Relaxed point defects in Zr4Ni2Mn3Fe3 (P-6m2)

Each is one defect in a periodic cell, named by the atoms that it adds and removes. Nearby atoms may have rearranged, and its site needn't be the most stable one. Unless it was free, the lattice is the bulk crystal's, which may come from another functional.

One Zr vacancy (Fe12Mn12Ni8Zr15, net moment 57.3 μB), relaxed in r2SCAN:
47
Lattice="-5.1142 0 8.1476 -5.1142 0 -8.1476 5.1142 -8.858 0" pbc="T T T"
Ni -2.557 -4.432 -6.107
Ni -5.162 -0.01 -6.126
Fe -0.02 -7.394 -4.084
Fe -3.871 -5.166 -4.105
Fe -1.243 -5.166 -4.105
Fe -2.557 -2.916 -4.113
Fe -6.412 -0.745 -4.085
Fe -3.873 -0.741 -4.087
Zr -2.557 -7.364 -2.598
Zr -5.113 -2.95 -2.539
Zr -0.001 -2.95 -2.539
Ni -2.557 -4.401 -2.093
Ni -5.11 -0.001 -2.067
Zr -5.14 -5.906 -1.588
Zr 0.026 -5.906 -1.588
Zr -7.671 -1.471 -1.562
Zr -2.557 -1.443 -1.607
Mn -2.557 -5.885 -0.15
Mn -3.841 -8.108 -0.123
Mn -1.273 -8.108 -0.123
Mn 1.278 -8.106 -0.026
Mn 3.836 -8.106 -0.026
Mn 2.557 -5.894 -0.002
Mn -6.389 -3.683 0.03
Mn -3.839 -3.681 -0.015
Mn -1.276 -3.681 -0.015
Mn 1.275 -3.683 0.03
Mn -5.117 -1.468 -0.002
Mn 0.003 -1.468 -0.002
Zr -4.881 -6.02 1.646
Zr -0.233 -6.02 1.646
Zr -2.557 -1.466 1.563
Zr -7.671 -1.208 1.655
Ni -2.557 -4.37 2.02
Ni -5.067 -0.01 2.021
Zr 2.557 -7.334 2.493
Zr -5.138 -2.96 2.517
Zr 0.024 -2.96 2.517
Fe 0.02 -7.394 4.064
Fe -3.814 -5.113 4.077
Fe -1.3 -5.113 4.077
Fe -2.557 -2.927 4.071
Fe -6.355 -0.741 4.061
Fe -3.817 -0.745 4.063
Zr -2.557 -7.372 5.338
Ni -2.557 -4.409 6.126
Ni -5.119 -0.001 6.081

One Mn vacancy (Fe12Mn11Ni8Zr16, net moment 52.6 μB), relaxed in r2SCAN:
47
Lattice="-5.1142 0 8.1476 -5.1142 0 -8.1476 5.1142 -8.858 0" pbc="T T T"
Ni 0.014 -8.854 -6.112
Ni -2.557 -4.425 -6.111
Fe 0.011 -7.37 -4.086
Fe -3.836 -5.166 -4.076
Fe -1.272 -5.173 -4.084
Fe -2.572 -2.953 -4.06
Fe -6.406 -0.744 -4.102
Fe -3.839 -0.736 -4.061
Zr -2.532 -7.396 -2.604
Zr 2.562 -7.373 -2.509
Zr -5.125 -2.96 -2.539
Zr -0.017 -2.944 -2.535
Ni -5.119 -0.003 -2.076
Ni -2.553 -4.444 -2.033
Zr -5.086 -5.916 -1.573
Zr 0.015 -5.875 -1.612
Zr -7.689 -1.504 -1.617
Zr -2.576 -1.471 -1.567
Mn -3.776 -8.151 0
Mn 1.154 -8.07 0
Mn 3.817 -8.122 0
Mn -2.503 -5.94 0
Mn 2.552 -5.91 0
Mn -6.392 -3.679 0
Mn -3.844 -3.672 0
Mn -1.279 -3.694 0
Mn 1.271 -3.684 0
Mn 0.002 -1.475 0
Mn -5.226 -1.392 0
Zr -5.086 -5.916 1.573
Zr 0.015 -5.875 1.612
Zr -7.689 -1.504 1.617
Zr -2.576 -1.471 1.567
Ni -2.553 -4.444 2.033
Ni -5.119 -0.003 2.076
Zr 2.562 -7.373 2.509
Zr -5.125 -2.96 2.539
Zr -0.017 -2.944 2.535
Zr -2.532 -7.396 2.604
Fe 0.011 -7.37 4.086
Fe -3.836 -5.166 4.076
Fe -1.272 -5.173 4.084
Fe -2.572 -2.953 4.06
Fe -6.406 -0.744 4.102
Fe -3.839 -0.736 4.061
Ni 0.014 -8.854 6.112
Ni -2.557 -4.425 6.111

One Fe vacancy (Fe11Mn12Ni8Zr16, net moment 52.3 μB), relaxed in r2SCAN:
47
Lattice="-5.1142 0 8.1476 -5.1142 0 -8.1476 5.1142 -8.858 0" pbc="T T T"
Ni -2.584 -4.414 -6.109
Ni -5.108 -0.007 -6.099
Fe -0.005 -7.393 -4.074
Fe -3.807 -5.156 -4.074
Fe -2.551 -2.984 -4.074
Fe -6.391 -0.736 -4.074
Fe -3.818 -0.749 -4.074
Zr -2.555 -7.381 -2.525
Zr 2.554 -7.379 -2.537
Zr -5.112 -2.957 -2.542
Zr -0.001 -2.957 -2.523
Ni -2.584 -4.414 -2.039
Ni -5.108 -0.007 -2.048
Zr -5.115 -5.916 -1.575
Zr -0.009 -5.902 -1.554
Zr -7.665 -1.479 -1.578
Zr -2.549 -1.47 -1.578
Mn -3.832 -8.119 0.003
Mn -1.277 -8.12 -0.004
Mn 1.282 -8.119 -0.003
Mn 3.838 -8.12 0.004
Mn -2.555 -5.91 -0.001
Mn 2.559 -5.91 0.001
Mn -6.384 -3.698 -0.004
Mn -3.833 -3.696 -0.002
Mn -1.269 -3.698 0.004
Mn 1.282 -3.696 0.002
Mn -5.104 -1.483 -0.008
Mn 0.01 -1.483 0.008
Zr -5.123 -5.902 1.554
Zr -0.001 -5.916 1.575
Zr -7.663 -1.47 1.578
Zr -2.551 -1.479 1.578
Ni -5.111 -0.004 2.038
Ni -2.548 -4.434 2.051
Zr -2.56 -7.379 2.537
Zr 2.559 -7.381 2.525
Zr -5.115 -2.957 2.523
Zr 0.002 -2.957 2.542
Fe 0.017 -7.373 4.074
Fe -3.837 -5.162 4.074
Fe -1.259 -5.18 4.074
Fe -2.56 -2.954 4.074
Fe -6.391 -0.763 4.074
Fe -3.841 -0.736 4.074
Ni -2.548 -4.434 6.096
Ni -5.111 -0.004 6.109

One Ni vacancy (Fe12Mn12Ni7Zr16, net moment 54.8 μB), relaxed in r2SCAN:
47
Lattice="-5.1142 0 8.1476 -5.1142 0 -8.1476 5.1142 -8.858 0" pbc="T T T"
Ni -2.556 -4.429 -6.096
Fe 0 -7.391 -4.149
Fe -3.83 -5.167 -4.069
Fe -1.27 -5.178 -4.065
Fe -2.56 -2.94 -4.063
Fe -6.388 -0.731 -4.149
Fe -3.84 -0.731 -4.149
Zr -2.549 -7.388 -2.533
Zr 2.549 -7.388 -2.533
Zr 0 -2.952 -2.513
Zr -5.114 -2.941 -2.547
Ni -5.114 0.001 -2.069
Ni -2.557 -4.43 -2.034
Zr -5.114 -5.899 -1.579
Zr 0 -5.906 -1.585
Zr -7.664 -1.477 -1.573
Zr -2.564 -1.477 -1.573
Mn -3.816 -8.109 0.006
Mn -1.28 -8.122 -0.003
Mn 1.28 -8.122 -0.003
Mn 3.816 -8.109 0.006
Mn -2.561 -5.908 0.005
Mn 2.561 -5.908 0.005
Mn -6.39 -3.689 -0.004
Mn -3.838 -3.689 -0.004
Mn -1.278 -3.685 0.013
Mn 1.278 -3.685 0.013
Mn -5.114 -1.475 -0.012
Mn 0 -1.495 0.02
Zr 0 -5.907 1.575
Zr -5.114 -5.834 1.581
Zr -7.606 -1.51 1.583
Zr -2.623 -1.51 1.583
Ni -5.114 -0.001 2.049
Ni -2.558 -4.429 2.052
Zr -2.529 -7.368 2.538
Zr 2.529 -7.368 2.538
Zr 0 -2.983 2.539
Zr -5.114 -2.952 2.562
Fe 0 -7.39 4.082
Fe -3.844 -5.178 4.083
Fe -1.284 -5.167 4.078
Fe -2.555 -2.94 4.084
Fe -6.402 -0.739 4.088
Fe -3.827 -0.739 4.088
Ni 0 -8.857 6.136
Ni -2.557 -4.43 6.114
